Relaxed structures from a DFT study of the gas-phase insertion RhH(CO)4 + SiH2 → Rh(SiH3)(CO)4

They can include metastable forms and fragments. Learned potentials proposed many of the starting structures.

The reactants' complex (4 C, 3 H, 4 O, 1 Rh and 1 Si atoms, singlet), relaxed in ωB97X-D3(BJ):
13
pbc="F F F"
Rh -0.173 -0.418 0.25
C -0.994 1.247 -0.364
O -1.806 1.984 -0.683
C 1.371 -1.272 1.175
O 2.255 -1.692 1.742
C -1.754 -1.57 0.645
O -2.671 -2.179 0.909
C 0.293 -1.068 -1.592
O 0.587 -1.387 -2.635
H -0.421 0.217 1.663
Si 1.526 1.571 -0.115
H 1.075 1.895 -1.533
H 0.711 2.672 0.538

An intermediate (4 C, 3 H, 4 O, 1 Rh and 1 Si atoms, singlet), relaxed in ωB97X-D3(BJ):
13
pbc="F F F"
Rh -0.329 -0.393 0.031
C 0.077 -0.818 -1.866
O 0.333 -1.035 -2.951
C 1.247 -1.32 0.659
O 2.154 -1.89 1.031
C -1.602 0.974 -0.466
O -2.371 1.755 -0.758
C -1.612 -1.465 1.1
O -2.35 -2.083 1.703
H 0.178 0.866 1.318
Si 1.262 1.895 0.668
H 0.627 2.465 -0.58
H 2.384 1.05 0.111
